Relaxed structures from a DFT study of ClF3 adsorbed on bare Ir(111)

They can include metastable forms and reference structures, such as a clean host or a free molecule. Learned potentials proposed many of the starting structures, and made any amorphous part.

A slab (ClF3Ir64), relaxed in r2SCAN+rVV10 with the first 32 atoms held:
68
Lattice="10.8437 0 0 -5.4218 9.3909 0 0 0 28" pbc="T T F"
Ir 0 1.565 5
Ir 2.711 1.565 5
Ir 5.422 1.565 5
Ir 8.133 1.565 5
Ir -1.355 3.913 5
Ir 1.355 3.913 5
Ir 4.066 3.913 5
Ir 6.777 3.913 5
Ir -2.711 6.261 5
Ir 0 6.261 5
Ir 2.711 6.261 5
Ir 5.422 6.261 5
Ir -4.066 8.608 5
Ir -1.355 8.608 5
Ir 1.355 8.608 5
Ir 4.066 8.608 5
Ir 1.355 0.783 7.213
Ir 4.066 0.783 7.213
Ir 6.777 0.783 7.213
Ir 9.488 0.783 7.213
Ir 0 3.13 7.213
Ir 2.711 3.13 7.213
Ir 5.422 3.13 7.213
Ir 8.133 3.13 7.213
Ir -1.355 5.478 7.213
Ir 1.355 5.478 7.213
Ir 4.066 5.478 7.213
Ir 6.777 5.478 7.213
Ir -2.711 7.826 7.213
Ir 0 7.826 7.213
Ir 2.711 7.826 7.213
Ir 5.422 7.826 7.213
Ir 5.422 0.009 9.418
Ir 1.363 2.346 9.381
Ir 4.08 2.34 9.412
Ir 6.765 2.337 9.416
Ir 9.485 2.342 9.384
Ir -2.708 4.692 9.381
Ir 0.003 4.704 9.39
Ir 2.714 4.707 9.413
Ir 5.424 4.693 9.39
Ir -4.065 7.04 9.383
Ir -1.343 7.044 9.389
Ir 1.367 7.034 9.415
Ir 4.053 7.032 9.416
Ir -2.698 9.38 9.39
Ir 2.689 9.376 9.421
Ir 5.419 9.382 9.385
Ir 0.002 1.565 11.561
Ir 2.68 1.56 11.552
Ir 5.421 1.594 11.611
Ir 8.168 1.57 11.558
Ir -1.354 3.908 11.557
Ir 1.339 3.89 11.55
Ir 4.074 3.913 11.551
Ir 6.792 3.927 11.555
Ir -2.735 6.243 11.563
Ir -0.03 6.226 11.591
Ir 2.744 6.236 11.613
Ir 5.451 6.257 11.557
Ir -4.073 8.607 11.56
Ir -1.401 8.602 11.589
Ir 1.391 8.623 11.594
Ir 4.092 8.625 11.558
Cl 0.124 7.894 13.445
F 5.349 1.608 13.541
F 2.708 6.212 13.544
F 1.11 8.508 14.986

A slab (ClF3Ir64), relaxed in r2SCAN+rVV10 with the first 32 atoms held:
68
Lattice="10.8437 0 0 -5.4218 9.3909 0 0 0 28" pbc="T T F"
Ir 0 1.565 5
Ir 2.711 1.565 5
Ir 5.422 1.565 5
Ir 8.133 1.565 5
Ir -1.355 3.913 5
Ir 1.355 3.913 5
Ir 4.066 3.913 5
Ir 6.777 3.913 5
Ir -2.711 6.261 5
Ir 0 6.261 5
Ir 2.711 6.261 5
Ir 5.422 6.261 5
Ir -4.066 8.608 5
Ir -1.355 8.608 5
Ir 1.355 8.608 5
Ir 4.066 8.608 5
Ir 1.355 0.783 7.213
Ir 4.066 0.783 7.213
Ir 6.777 0.783 7.213
Ir 9.488 0.783 7.213
Ir 0 3.13 7.213
Ir 2.711 3.13 7.213
Ir 5.422 3.13 7.213
Ir 8.133 3.13 7.213
Ir -1.355 5.478 7.213
Ir 1.355 5.478 7.213
Ir 4.066 5.478 7.213
Ir 6.777 5.478 7.213
Ir -2.711 7.826 7.213
Ir 0 7.826 7.213
Ir 2.711 7.826 7.213
Ir 5.422 7.826 7.213
Ir -0.001 0.014 9.397
Ir 2.721 0.011 9.396
Ir 6.779 2.344 9.388
Ir -1.344 2.355 9.423
Ir 1.355 2.35 9.377
Ir 4.063 2.354 9.427
Ir -2.687 4.683 9.407
Ir 2.713 4.683 9.432
Ir 5.41 4.683 9.404
Ir -4.054 7.038 9.371
Ir -1.335 7.033 9.416
Ir 1.344 7.027 9.41
Ir 4.063 7.04 9.377
Ir 0.003 9.387 9.383
Ir 2.716 9.388 9.375
Ir 0.002 4.699 9.461
Ir 6.776 3.905 11.548
Ir -2.751 6.275 11.548
Ir 5.424 6.282 11.547
Ir -4.064 8.57 11.549
Ir 0.006 1.522 11.587
Ir 2.716 1.532 11.589
Ir 5.453 1.537 11.558
Ir 8.111 1.54 11.556
Ir -1.392 3.911 11.6
Ir 1.371 3.909 11.573
Ir 4.104 3.924 11.608
Ir 0.009 6.29 11.612
Ir 2.737 6.292 11.553
Ir -1.357 8.623 11.558
Ir 1.37 8.621 11.553
Ir 4.059 8.605 11.554
Cl 1.359 2.412 13.49
F -1.406 3.852 13.531
F -0.008 6.329 13.543
F 4.079 3.914 13.55

A slab (ClF3Ir64), relaxed in r2SCAN+rVV10 with the first 32 atoms held:
68
Lattice="10.8437 0 0 -5.4218 9.3909 0 0 0 28" pbc="T T F"
Ir 0 1.565 5
Ir 2.711 1.565 5
Ir 5.422 1.565 5
Ir 8.133 1.565 5
Ir -1.355 3.913 5
Ir 1.355 3.913 5
Ir 4.066 3.913 5
Ir 6.777 3.913 5
Ir -2.711 6.261 5
Ir 0 6.261 5
Ir 2.711 6.261 5
Ir 5.422 6.261 5
Ir -4.066 8.608 5
Ir -1.355 8.608 5
Ir 1.355 8.608 5
Ir 4.066 8.608 5
Ir 1.355 0.783 7.213
Ir 4.066 0.783 7.213
Ir 6.777 0.783 7.213
Ir 9.488 0.783 7.213
Ir 0 3.13 7.213
Ir 2.711 3.13 7.213
Ir 5.422 3.13 7.213
Ir 8.133 3.13 7.213
Ir -1.355 5.478 7.213
Ir 1.355 5.478 7.213
Ir 4.066 5.478 7.213
Ir 6.777 5.478 7.213
Ir -2.711 7.826 7.213
Ir 0 7.826 7.213
Ir 2.711 7.826 7.213
Ir 5.422 7.826 7.213
Ir -1.352 2.341 9.378
Ir 6.785 2.339 9.384
Ir 1.355 2.358 9.391
Ir 4.074 2.356 9.395
Ir -2.705 4.691 9.383
Ir 0.013 4.705 9.424
Ir 2.712 4.701 9.375
Ir 5.415 4.685 9.393
Ir -1.331 7.028 9.409
Ir 6.776 7.038 9.376
Ir 4.056 7.053 9.428
Ir -2.702 9.389 9.372
Ir 0.024 9.382 9.419
Ir 2.713 9.368 9.447
Ir 5.403 9.379 9.406
Ir 1.354 7.048 9.465
Ir 2.707 1.53 11.547
Ir -0.004 1.579 11.547
Ir 5.472 6.249 11.545
Ir -4.041 8.604 11.548
Ir -1.394 8.626 11.547
Ir 5.42 1.586 11.555
Ir 8.138 1.602 11.556
Ir -1.38 3.89 11.554
Ir 1.362 3.868 11.587
Ir 4.086 3.897 11.6
Ir 6.794 3.906 11.559
Ir 2.741 6.238 11.572
Ir -2.734 6.254 11.552
Ir -0.04 6.253 11.602
Ir 1.34 8.634 11.613
Ir 4.102 8.612 11.612
Cl 2.681 4.749 13.506
F -0.059 6.192 13.531
F 4.137 8.571 13.542
F 1.295 8.672 13.53

A slab (ClF3Ir64), relaxed in r2SCAN+rVV10 with the first 32 atoms held:
68
Lattice="10.8437 0 0 -5.4218 9.3909 0 0 0 28" pbc="T T F"
Ir 0 1.565 5
Ir 2.711 1.565 5
Ir 5.422 1.565 5
Ir 8.133 1.565 5
Ir -1.355 3.913 5
Ir 1.355 3.913 5
Ir 4.066 3.913 5
Ir 6.777 3.913 5
Ir -2.711 6.261 5
Ir 0 6.261 5
Ir 2.711 6.261 5
Ir 5.422 6.261 5
Ir -4.066 8.608 5
Ir -1.355 8.608 5
Ir 1.355 8.608 5
Ir 4.066 8.608 5
Ir 1.355 0.783 7.213
Ir 4.066 0.783 7.213
Ir 6.777 0.783 7.213
Ir 9.488 0.783 7.213
Ir 0 3.13 7.213
Ir 2.711 3.13 7.213
Ir 5.422 3.13 7.213
Ir 8.133 3.13 7.213
Ir -1.355 5.478 7.213
Ir 1.355 5.478 7.213
Ir 4.066 5.478 7.213
Ir 6.777 5.478 7.213
Ir -2.711 7.826 7.213
Ir 0 7.826 7.213
Ir 2.711 7.826 7.213
Ir 5.422 7.826 7.213
Ir -1.35 2.349 9.38
Ir 6.781 2.348 9.379
Ir 1.358 2.369 9.409
Ir 4.07 2.353 9.382
Ir -2.704 4.695 9.387
Ir 0.016 4.702 9.448
Ir 2.7 4.707 9.442
Ir 5.423 4.711 9.408
Ir -1.342 7.03 9.41
Ir 1.348 7.035 9.415
Ir 4.074 7.032 9.409
Ir 6.769 7.032 9.409
Ir -2.708 9.384 9.375
Ir 0.027 9.377 9.407
Ir 2.715 9.385 9.38
Ir 5.405 9.378 9.405
Ir -0.008 1.558 11.549
Ir 2.727 1.546 11.552
Ir 5.419 1.575 11.559
Ir 8.135 1.598 11.557
Ir -1.386 3.893 11.556
Ir 1.369 3.882 11.616
Ir 4.092 3.881 11.551
Ir 6.792 3.892 11.555
Ir 2.726 6.23 11.572
Ir 5.456 6.245 11.615
Ir -2.711 6.253 11.551
Ir -0.028 6.269 11.61
Ir -4.047 8.632 11.55
Ir -1.378 8.636 11.551
Ir 4.107 8.65 11.587
Ir 1.322 8.652 11.581
Cl 2.716 7.81 13.431
F 1.396 3.871 13.546
F -0.041 6.338 13.54
F 5.41 6.281 13.557

A slab (ClF3Ir64), relaxed in r2SCAN+rVV10 with the first 32 atoms held:
68
Lattice="10.8437 0 0 -5.4218 9.3909 0 0 0 28" pbc="T T F"
Ir 0 1.565 5
Ir 2.711 1.565 5
Ir 5.422 1.565 5
Ir 8.133 1.565 5
Ir -1.355 3.913 5
Ir 1.355 3.913 5
Ir 4.066 3.913 5
Ir 6.777 3.913 5
Ir -2.711 6.261 5
Ir 0 6.261 5
Ir 2.711 6.261 5
Ir 5.422 6.261 5
Ir -4.066 8.608 5
Ir -1.355 8.608 5
Ir 1.355 8.608 5
Ir 4.066 8.608 5
Ir 1.355 0.783 7.213
Ir 4.066 0.783 7.213
Ir 6.777 0.783 7.213
Ir 9.488 0.783 7.213
Ir 0 3.13 7.213
Ir 2.711 3.13 7.213
Ir 5.422 3.13 7.213
Ir 8.133 3.13 7.213
Ir -1.355 5.478 7.213
Ir 1.355 5.478 7.213
Ir 4.066 5.478 7.213
Ir 6.777 5.478 7.213
Ir -2.711 7.826 7.213
Ir 0 7.826 7.213
Ir 2.711 7.826 7.213
Ir 5.422 7.826 7.213
Ir 0.002 0.024 9.41
Ir 2.715 0.013 9.411
Ir 8.134 0.013 9.407
Ir 1.365 2.342 9.407
Ir 4.058 2.337 9.411
Ir 6.789 2.338 9.409
Ir 9.483 2.341 9.408
Ir -2.685 4.681 9.406
Ir 0.003 4.703 9.408
Ir 2.691 4.682 9.409
Ir 5.426 4.686 9.379
Ir -4.056 7.044 9.379
Ir -1.342 7.038 9.408
Ir 1.345 7.035 9.407
Ir 4.065 7.044 9.377
Ir 0.004 9.389 9.389
Ir 1.354 8.609 11.548
Ir 0.003 1.509 11.581
Ir 2.743 1.546 11.616
Ir 8.115 1.546 11.617
Ir 5.427 1.557 11.553
Ir -1.407 3.942 11.575
Ir 1.405 3.937 11.581
Ir 4.089 3.932 11.553
Ir 6.755 3.938 11.554
Ir -2.744 6.267 11.554
Ir 0.008 6.285 11.617
Ir 2.743 6.265 11.553
Ir 5.421 6.261 11.558
Ir -4.072 8.579 11.553
Ir -1.346 8.608 11.553
Ir 4.078 8.577 11.553
Cl -0.001 3.13 13.413
F 2.692 1.575 13.558
F 8.122 1.589 13.56
F -0.027 6.257 13.56

A slab (ClF3Ir64), relaxed in rev-vdW-DF2 with the first 32 atoms held:
68
Lattice="10.9141 0 0 -5.4571 9.4519 0 0 0 28.182" pbc="T T F"
Ir 0 1.575 5.033
Ir 2.729 1.575 5.033
Ir 5.457 1.575 5.033
Ir 8.186 1.575 5.033
Ir -1.364 3.938 5.033
Ir 1.364 3.938 5.033
Ir 4.092 3.938 5.033
Ir 6.821 3.938 5.033
Ir -2.729 6.302 5.033
Ir 0 6.302 5.033
Ir 2.729 6.302 5.033
Ir 5.457 6.302 5.033
Ir -4.092 8.664 5.033
Ir -1.364 8.664 5.033
Ir 1.364 8.664 5.033
Ir 4.092 8.664 5.033
Ir 1.364 0.788 7.26
Ir 4.092 0.788 7.26
Ir 6.821 0.788 7.26
Ir 9.55 0.788 7.26
Ir 0 3.15 7.26
Ir 2.729 3.15 7.26
Ir 5.457 3.15 7.26
Ir 8.186 3.15 7.26
Ir -1.364 5.514 7.26
Ir 1.364 5.514 7.26
Ir 4.092 5.514 7.26
Ir 6.821 5.514 7.26
Ir -2.729 7.877 7.26
Ir 0 7.877 7.26
Ir 2.729 7.877 7.26
Ir 5.457 7.877 7.26
Ir 5.46 4.718 9.437
Ir -4.084 7.091 9.437
Ir 4.09 7.09 9.435
Ir 0.002 9.45 9.449
Ir 0 0.024 9.468
Ir 2.731 0.014 9.472
Ir 8.186 0.015 9.468
Ir 1.373 2.358 9.469
Ir 4.082 2.353 9.472
Ir 6.833 2.354 9.469
Ir 9.543 2.357 9.47
Ir -2.705 4.712 9.464
Ir 0.001 4.735 9.47
Ir 2.708 4.713 9.468
Ir -1.351 7.084 9.469
Ir 1.351 7.081 9.468
Ir 5.461 1.568 11.627
Ir -1.419 3.97 11.645
Ir 4.116 3.959 11.627
Ir 6.797 3.965 11.628
Ir -2.764 6.309 11.628
Ir 2.761 6.307 11.626
Ir 5.455 6.302 11.631
Ir -4.1 8.634 11.627
Ir 4.104 8.633 11.626
Ir -1.356 8.664 11.627
Ir 1.362 8.665 11.621
Ir 0.002 1.517 11.652
Ir 2.761 1.556 11.692
Ir 8.166 1.556 11.694
Ir 1.415 3.965 11.652
Ir 0.006 6.327 11.694
Cl -0.002 3.151 13.495
F 2.707 1.586 13.651
F 8.172 1.599 13.653
F -0.027 6.3 13.653

A slab (ClF3Ir64), relaxed in vdW-DF2 with the first 32 atoms held:
68
Lattice="11.2731 0 0 -5.6365 9.7628 0 0 0 29.1088" pbc="T T F"
Ir 0 1.627 5.198
Ir 2.818 1.627 5.198
Ir 5.637 1.627 5.198
Ir 8.455 1.627 5.198
Ir -1.409 4.068 5.198
Ir 1.409 4.068 5.198
Ir 4.227 4.068 5.198
Ir 7.045 4.068 5.198
Ir -2.818 6.509 5.198
Ir 0 6.509 5.198
Ir 2.818 6.509 5.198
Ir 5.637 6.509 5.198
Ir -4.227 8.949 5.198
Ir -1.409 8.949 5.198
Ir 1.409 8.949 5.198
Ir 4.227 8.949 5.198
Ir 1.409 0.814 7.499
Ir 4.227 0.814 7.499
Ir 7.045 0.814 7.499
Ir 9.864 0.814 7.499
Ir 0 3.254 7.499
Ir 2.818 3.254 7.499
Ir 5.637 3.254 7.499
Ir 8.455 3.254 7.499
Ir -1.409 5.695 7.499
Ir 1.409 5.695 7.499
Ir 4.227 5.695 7.499
Ir 7.045 5.695 7.499
Ir -2.818 8.136 7.499
Ir 0 8.136 7.499
Ir 2.818 8.136 7.499
Ir 5.637 8.136 7.499
Ir 5.636 4.871 9.737
Ir -4.218 7.327 9.736
Ir 4.22 7.326 9.736
Ir -0.001 0.036 9.781
Ir 2.821 0.019 9.781
Ir 5.638 -0.001 9.753
Ir 8.452 0.02 9.777
Ir 1.416 2.437 9.78
Ir 4.212 2.429 9.781
Ir 7.057 2.43 9.777
Ir 9.854 2.436 9.782
Ir -2.789 4.864 9.776
Ir -0.001 4.893 9.782
Ir 2.787 4.864 9.781
Ir -1.394 7.318 9.777
Ir 1.391 7.314 9.777
Ir 0.001 1.552 12.034
Ir 5.64 1.623 12.004
Ir -1.484 4.111 12.027
Ir 1.474 4.104 12.034
Ir 4.257 4.096 12.005
Ir 7.011 4.102 12.007
Ir -2.865 6.521 12.007
Ir 2.859 6.518 12.005
Ir 5.634 6.51 12.01
Ir -4.237 8.91 12.005
Ir -1.404 8.948 12.004
Ir 1.408 8.949 11.998
Ir 4.239 8.909 12.005
Ir 2.857 1.604 12.078
Ir 8.429 1.604 12.08
Ir 0.007 6.542 12.08
Cl -0.002 3.255 13.964
F 2.81 1.631 14.078
F 8.43 1.641 14.08
F -0.024 6.521 14.08
